Relaxed point defects in NaCaBN2 (Pnma)

Each is one defect in a periodic cell, named by the atoms that it adds and removes. Nearby atoms may have rearranged, and its site needn't be the most stable one. Unless it was free, the lattice is the bulk crystal's, which may come from another functional.

Ca in place of one N atom (B16Ca17N31Na16, charge +3), loosely relaxed in r2SCAN:
80
Lattice="-7.6979 -7.3617 0 7.6979 -7.3617 0 0 -7.3617 10.2639" pbc="T T T"
N -1.483 -10.072 0.311
N 6.209 -6.439 0.256
N -1.481 -2.808 0.312
Na -5.223 -6.448 0.933
Na -5.209 -10.128 1.01
Na 2.489 -10.121 1.012
Na 2.523 -6.44 1.072
B -2.334 -6.441 1.183
B -2.363 -10.109 1.33
B 5.336 -10.134 1.331
B 5.369 -6.441 1.307
Ca -0.146 -15.607 1.5
Ca -0.145 -11.999 1.499
Ca -0.105 -8.417 1.703
Ca -0.104 -4.465 1.703
N -3.086 -6.442 2.229
N -3.169 -10.124 2.39
N 4.53 -10.122 2.391
N 4.629 -6.442 2.416
N 0.788 -13.803 2.815
N 0.66 -6.442 2.805
N 0.67 -10.216 2.869
N -7.026 -10.029 2.869
Ca -3.895 -11.995 3.73
Ca 3.678 -11.922 3.67
Ca -4.021 -8.324 3.671
Ca 3.803 -8.252 3.73
B 1.505 -6.442 3.848
B 1.48 -13.804 3.947
B -6.15 -10.181 3.859
B 1.547 -10.065 3.858
Na -1.303 -13.803 4.221
Na -1.397 -10.155 4.196
Na 6.307 -10.09 4.197
Na -1.324 -6.438 4.165
N -5.242 -10.236 4.845
N 2.455 -10.011 4.844
N 2.4 -6.442 4.853
N 2.255 -13.804 5.062
N 5.3 -11.967 5.372
N -2.397 -8.275 5.372
N -2.297 -15.642 5.556
N -2.297 -11.964 5.556
Na 1.085 -16.122 5.901
Na 1.078 -11.481 5.898
Na -6.359 -12.024 6.124
Na 1.34 -8.222 6.117
B 6.184 -11.915 6.39
B -1.514 -8.329 6.39
B -1.439 -15.533 6.58
Ca 4.187 -13.802 6.593
B -1.44 -12.075 6.58
Ca -3.747 -10.103 6.64
Ca 3.95 -10.143 6.641
Ca -3.764 -13.803 6.669
Ca 1.312 -13.805 7.2
N -0.74 -19.256 7.477
N -0.74 -8.351 7.476
N -0.582 -15.414 7.617
N -0.583 -12.195 7.617
N -4.588 -15.673 7.934
N 2.97 -15.541 7.922
N 2.969 -12.066 7.923
N -4.587 -11.934 7.935
Ca 0.088 -6.442 8.785
Ca 0.101 -17.465 8.859
Ca 0.101 -10.144 8.858
B -5.406 -15.666 8.992
B -5.406 -11.943 8.993
B 2.239 -15.583 9.053
B 2.238 -12.026 9.053
Na 5.143 -15.637 9.347
Na 5.141 -11.961 9.349
Na -2.728 -15.811 9.384
Ca -0.319 -13.803 9.427
Na -2.73 -11.787 9.389
N 1.423 -19.306 10.016
N -6.276 -15.666 10.015
N 1.383 -15.571 10.092
N 1.382 -12.038 10.092

Ca in place of one N atom (B16Ca17N31Na16, charge -1), relaxed in r2SCAN:
80
Lattice="-7.6979 -7.3617 0 7.6979 -7.3617 0 0 -7.3617 10.2639" pbc="T T T"
N -1.414 -6.422 0.137
N -1.408 -2.72 0.259
N -1.546 -10.119 0.378
N 6.332 -6.407 0.379
Na -5.009 -6.33 0.815
Na -5.19 -10.102 0.937
Na 2.517 -10.099 0.925
Na 2.497 -6.419 0.923
B 5.377 -10.093 1.248
B -2.224 -6.422 1.209
B 5.385 -6.398 1.338
B -2.416 -10.126 1.395
Ca -0.12 -4.581 1.432
Ca -0.107 -15.624 1.48
Ca -0.119 -8.229 1.456
Ca 0.022 -11.959 1.557
N 4.542 -10.102 2.286
N -2.951 -6.442 2.319
N 4.455 -6.39 2.296
N -3.263 -10.116 2.418
N 0.721 -6.394 2.74
N 0.647 -10.023 2.786
N 0.684 -2.723 2.838
B 1.466 -13.539 3.394
Ca 3.694 -11.981 3.516
Ca -4.034 -11.959 3.636
Ca 3.779 -8.285 3.641
Ca -3.919 -8.195 3.562
B 1.509 -10.061 3.805
B 1.534 -6.459 3.792
B -6.17 -10.145 3.863
Na -1.56 -13.679 4.066
Na 6.251 -10.227 4.117
Na -1.345 -10.072 4.112
Na -1.305 -6.388 4.15
N 2.248 -13.798 4.507
N 2.413 -10.085 4.797
N 2.412 -6.481 4.813
N -5.364 -10.007 4.934
Ca 0.677 -15.37 5.141
N 5.23 -12.001 5.411
N -2.412 -11.924 5.36
N -2.37 -8.206 5.359
N -2.319 -15.635 5.473
Na 1.261 -11.928 5.933
Na -6.476 -12.154 5.988
Na 1.324 -8.284 6.052
B -1.513 -11.967 6.361
B 6.116 -11.978 6.422
B -1.491 -8.187 6.381
B -1.476 -15.731 6.523
Ca 3.815 -13.828 6.5
Ca -3.76 -13.779 6.616
Ca -3.477 -10.065 6.551
Ca 3.914 -10.146 6.609
Na 1.644 -17.107 7.129
N -0.357 -15.748 7.285
N -0.711 -11.941 7.424
N -0.739 -19.3 7.466
N -0.701 -8.258 7.453
N 3.019 -12.011 7.8
N -4.615 -11.814 7.794
N -4.632 -15.611 7.868
N 3.292 -15.657 7.985
Ca 0.174 -13.824 8.673
Ca 0.141 -10.099 8.744
Ca 0.101 -6.406 8.785
Ca -0.133 -17.524 8.919
B 2.286 -11.956 8.913
B -5.414 -11.86 8.868
B -5.41 -15.596 8.951
B 2.424 -15.619 9.006
Na -2.505 -11.916 9.243
Na 5.247 -15.586 9.321
Na 5.069 -12.022 9.344
Na -2.672 -15.634 9.389
N 1.424 -19.252 9.899
N 1.465 -15.637 9.95
N -6.235 -15.585 10.011
N 1.463 -11.921 9.973

Ca in place of one N atom (B16Ca17N31Na16, charge +2, atomic moments summing to 0.3 μB), loosely relaxed in r2SCAN:
80
Lattice="-7.6979 -7.3617 0 7.6979 -7.3617 0 0 -7.3617 10.2639" pbc="T T T"
N -1.497 -10.046 0.294
N 6.209 -6.439 0.273
N -1.495 -2.837 0.291
Na -5.17 -6.436 0.918
Na -5.226 -10.135 1.024
Na 2.477 -10.109 1.021
Na 2.513 -6.443 1.052
B -2.364 -10.101 1.322
B 5.335 -10.145 1.319
B -2.263 -6.441 1.265
B 5.367 -6.441 1.321
Ca -0.15 -15.617 1.513
Ca -0.151 -11.988 1.513
Ca -0.1 -8.366 1.671
Ca -0.102 -4.52 1.67
N -3.094 -6.442 2.278
N -3.167 -10.141 2.385
N 4.533 -10.106 2.383
N 4.627 -6.443 2.429
N 0.729 -6.443 2.838
N 0.768 -13.804 2.862
N 0.654 -10.195 2.861
N 0.654 -2.689 2.859
Ca -3.984 -8.313 3.649
Ca 3.714 -11.932 3.651
Ca -3.897 -12.003 3.755
B -6.151 -10.18 3.837
B 1.546 -10.067 3.84
Ca 3.801 -8.244 3.755
B 1.55 -6.442 3.897
B 1.485 -13.803 3.981
Na -1.304 -6.445 4.146
Na -1.39 -10.158 4.194
Na 6.309 -10.09 4.194
Na -1.315 -13.803 4.254
N -5.235 -10.221 4.816
N 2.463 -10.025 4.818
N 2.43 -6.441 4.911
N 2.276 -13.804 5.086
N 5.319 -11.962 5.365
N -2.379 -8.286 5.366
N -2.322 -15.652 5.565
N -2.323 -11.956 5.567
Na 1.129 -16.055 5.824
Na 1.137 -11.547 5.843
Na -6.368 -11.998 6.109
Na 1.33 -8.237 6.11
B 6.187 -11.915 6.394
B -1.511 -8.332 6.395
B -1.412 -15.544 6.544
B -1.412 -12.063 6.545
Ca 4.219 -13.803 6.601
Ca -3.758 -10.101 6.634
Ca 3.943 -10.144 6.633
Ca -3.76 -13.803 6.766
Ca 1.35 -13.808 7.276
N -0.756 -19.268 7.493
N -0.478 -15.445 7.51
N -0.479 -12.163 7.512
N -0.756 -8.337 7.494
N -4.698 -15.741 7.897
N 3.037 -15.535 7.949
N 3.034 -12.073 7.948
N -4.698 -11.865 7.897
Ca 0.092 -17.433 8.841
Ca 0.093 -10.174 8.841
Ca 0.084 -6.439 8.798
B -5.469 -15.695 8.984
B -5.469 -11.91 8.984
B 2.273 -15.594 9.057
B 2.27 -12.015 9.056
Ca -0.469 -13.804 9.318
Na 5.15 -15.647 9.353
Na 5.148 -11.955 9.35
Na -2.875 -15.761 9.474
Na -2.872 -11.847 9.462
N 1.406 -19.302 10.043
N -6.291 -15.663 10.044
N 1.387 -15.581 10.07
N 1.387 -12.028 10.07

Ca in place of one Na atom (B16Ca17N32Na15, charge +1), relaxed in r2SCAN:
80
Lattice="-7.6979 -7.3617 0 7.6979 -7.3617 0 0 -7.3617 10.2639" pbc="T T T"
N 6.22 -6.439 0.24
N -1.472 -10.114 0.257
N -1.481 -6.437 0.281
N -1.474 -2.768 0.255
Ca -5.197 -6.448 0.944
Na -5.196 -10.149 0.99
Na 2.503 -10.092 0.995
Na 2.516 -6.448 0.977
B -2.357 -10.103 1.271
B 5.34 -10.142 1.27
B -2.368 -6.439 1.283
B 5.354 -6.44 1.269
Ca -0.204 -11.924 1.474
Ca -0.116 -8.282 1.483
Ca 7.498 -8.321 1.47
Ca -0.115 -4.6 1.487
N -3.158 -10.108 2.339
N 4.541 -10.137 2.34
N -3.242 -6.441 2.302
N 4.578 -6.442 2.355
N 0.818 -13.802 2.661
N 0.678 -10.14 2.796
N 0.678 -6.443 2.797
N 0.678 -2.743 2.796
Ca -3.967 -11.967 3.656
Ca 3.727 -11.932 3.695
Ca -3.974 -8.313 3.694
Ca 3.733 -8.278 3.661
B 1.533 -13.804 3.8
B -6.203 -10.119 3.853
B 1.495 -10.129 3.853
B 1.498 -6.442 3.852
Na -1.309 -13.8 4.168
Na -1.336 -10.113 4.177
Na 6.361 -10.127 4.18
Na -1.335 -6.44 4.181
N 2.339 -13.805 4.867
N -5.314 -10.126 4.864
N 2.384 -10.125 4.864
N 2.387 -6.443 4.862
N -2.367 -15.638 5.394
N -2.368 -11.964 5.396
N 5.317 -11.968 5.406
N -2.38 -8.274 5.405
Na 1.335 -15.656 6.111
Na -6.358 -11.965 6.086
Na 1.334 -11.963 6.111
Na 1.343 -8.285 6.086
B -1.492 -15.638 6.415
B -1.492 -11.965 6.416
B 6.202 -11.96 6.419
B -1.495 -8.283 6.418
Ca -3.716 -13.807 6.59
Ca 3.958 -13.806 6.62
Ca -3.721 -10.121 6.611
Ca 3.977 -10.118 6.614
N -0.681 -19.309 7.476
N -0.689 -15.636 7.483
N -0.69 -11.969 7.483
N -0.68 -8.297 7.475
N -4.542 -15.639 7.93
N 3.149 -15.649 7.918
N -4.543 -11.965 7.929
N 3.149 -11.958 7.917
Ca 0.072 -6.444 8.739
Ca 0.128 -17.463 8.779
Ca 0.144 -13.806 8.794
Ca 0.13 -10.135 8.78
B -5.346 -15.64 8.986
B 2.35 -15.649 8.987
B -5.346 -11.966 8.987
B 2.35 -11.96 8.987
Na -2.471 -15.653 9.264
Na 5.172 -15.654 9.285
Na -2.472 -11.949 9.258
Na 5.175 -11.948 9.285
N 1.496 -19.362 10.033
N 1.473 -15.652 10.008
N -6.204 -15.607 10.032
N 1.474 -11.96 10.008

B in place of one N atom (B17Ca16N31Na16, charge -2), relaxed in r2SCAN:
80
Lattice="-7.6979 -7.3617 0 7.6979 -7.3617 0 0 -7.3617 10.2639" pbc="T T T"
N -1.502 -6.442 0.144
N -1.508 -10.078 0.245
N 6.174 -6.444 0.247
N -1.508 -2.807 0.245
Na -5.116 -6.443 0.948
Na 2.459 -6.447 0.95
Na -5.233 -10.124 0.992
Na 2.462 -10.119 0.991
B -2.302 -6.442 1.226
B -2.386 -10.097 1.266
B 5.312 -10.148 1.266
B 5.301 -6.443 1.272
Ca -0.187 -8.247 1.447
Ca -0.184 -4.639 1.448
Ca -0.094 -15.674 1.503
Ca -0.094 -11.933 1.501
N -3.193 -10.113 2.328
N 4.505 -10.129 2.328
N 4.438 -6.442 2.294
N -2.989 -6.441 2.36
N 0.671 -9.978 2.764
N 0.667 -6.444 2.757
N 0.671 -2.905 2.764
B 0.876 -13.807 2.934
Ca -4.011 -11.957 3.627
Ca 3.688 -8.285 3.628
Ca 3.658 -12.047 3.672
Ca -4.041 -8.195 3.671
B -6.231 -10.158 3.828
B 1.468 -10.086 3.828
B 1.466 -6.443 3.822
Na -1.356 -10.152 4.12
Na 6.346 -10.082 4.127
Na -1.306 -13.799 4.229
B 1.717 -13.803 4.208
Na -1.349 -6.438 4.185
N 2.334 -6.443 4.85
N -5.358 -10.131 4.855
N 2.341 -10.112 4.854
N 2.681 -13.801 5.172
N -2.448 -15.651 5.407
N -2.448 -11.95 5.406
N 5.378 -11.9 5.393
N -2.321 -8.34 5.394
Na 1.335 -15.597 6.029
Na 1.34 -12.005 6.037
Na -6.368 -11.966 6.09
Na 1.33 -8.286 6.093
B -1.534 -15.654 6.391
B -1.534 -11.951 6.39
B 6.238 -11.924 6.419
B -1.46 -8.321 6.42
Ca -3.751 -13.802 6.565
Ca -3.748 -10.1 6.568
Ca 3.953 -10.143 6.568
Ca 4.155 -13.802 6.781
N -0.695 -15.657 7.43
N -0.695 -11.953 7.43
N -0.671 -19.34 7.499
N -0.671 -8.272 7.5
N -4.537 -15.633 7.88
N -4.537 -11.971 7.879
N 3.229 -15.696 8.005
N 3.23 -11.908 8.006
Ca 0.133 -13.805 8.73
Ca 0.112 -17.47 8.787
Ca -7.569 -13.805 8.842
Ca 0.112 -10.14 8.786
B -5.354 -15.671 8.936
B -5.353 -11.936 8.936
B 2.359 -15.662 9.012
B 2.361 -11.945 9.013
Na -2.52 -15.649 9.226
Na -2.519 -11.96 9.227
Na 5.213 -15.673 9.336
Na 5.218 -11.938 9.336
N 1.465 -19.272 9.946
N -6.233 -15.699 9.946
N 1.424 -15.631 9.98
N 1.426 -11.979 9.981

B in place of one N atom (B17Ca16N31Na16, charge -1, atomic moments summing to 0.4 μB), loosely relaxed in r2SCAN:
80
Lattice="-7.6979 -7.3617 0 7.6979 -7.3617 0 0 -7.3617 10.2639" pbc="T T T"
N -1.5 -10.091 0.249
N -1.482 -6.442 0.183
N 6.168 -6.439 0.231
N -1.5 -2.793 0.248
Na -5.106 -6.447 0.91
Na 2.469 -6.449 0.946
Na -5.229 -10.107 0.98
Na 2.472 -10.134 0.979
B -2.381 -10.099 1.266
B 5.317 -10.146 1.265
B -2.298 -6.441 1.252
B 5.296 -6.44 1.258
Ca -0.146 -11.941 1.436
Ca 7.552 -8.305 1.435
Ca -0.16 -8.274 1.459
Ca -0.158 -4.611 1.459
N -3.189 -10.11 2.328
N 4.509 -10.134 2.326
N 4.455 -6.441 2.297
N -3.014 -6.44 2.371
N 0.674 -10.075 2.765
N 0.678 -6.444 2.76
N 0.673 -2.809 2.766
B 0.836 -13.805 2.93
Ca -4.008 -11.954 3.631
Ca 3.692 -8.29 3.633
Ca 3.707 -12.015 3.657
Ca -3.992 -8.227 3.657
B -6.224 -10.123 3.832
B 1.476 -10.122 3.832
B 1.476 -6.443 3.827
Na -1.347 -10.16 4.135
Na 6.35 -10.08 4.131
Na -1.39 -13.797 4.204
B 1.702 -13.803 4.216
Na -1.337 -6.438 4.179
N -5.351 -10.11 4.857
N 2.349 -10.135 4.856
N 2.344 -6.443 4.854
N 2.629 -13.803 5.169
N -2.434 -15.65 5.401
N -2.436 -11.952 5.403
N 5.367 -11.911 5.382
N -2.33 -8.33 5.383
Na 1.36 -15.62 6.117
Na -6.363 -11.961 6.09
Na 1.353 -11.988 6.115
Na 1.335 -8.29 6.094
B -1.526 -15.648 6.391
B -1.527 -11.957 6.392
B 6.232 -11.925 6.406
B -1.466 -8.319 6.406
Ca -3.748 -13.803 6.578
Ca -3.737 -10.111 6.577
Ca 3.961 -10.131 6.576
Ca 4.168 -13.803 6.793
N -0.696 -15.65 7.438
N -0.696 -11.959 7.438
N -0.685 -19.335 7.489
N -0.684 -8.274 7.49
N -4.538 -15.637 7.89
N -4.539 -11.969 7.89
N 3.214 -15.683 7.984
N 3.212 -11.922 7.982
Ca 0.131 -13.806 8.747
Ca 0.111 -17.471 8.782
Ca 0.11 -10.137 8.782
Ca 0.126 -6.443 8.809
B -5.36 -15.664 8.941
B -5.359 -11.944 8.942
B 2.358 -15.662 9.006
B 2.359 -11.947 9.006
Na -2.515 -15.64 9.245
Na -2.512 -11.97 9.243
Na 5.193 -15.677 9.326
Na 5.192 -11.92 9.321
N -6.246 -15.682 9.948
N 1.453 -19.291 9.95
N 1.435 -15.642 9.984
N 1.437 -11.97 9.985
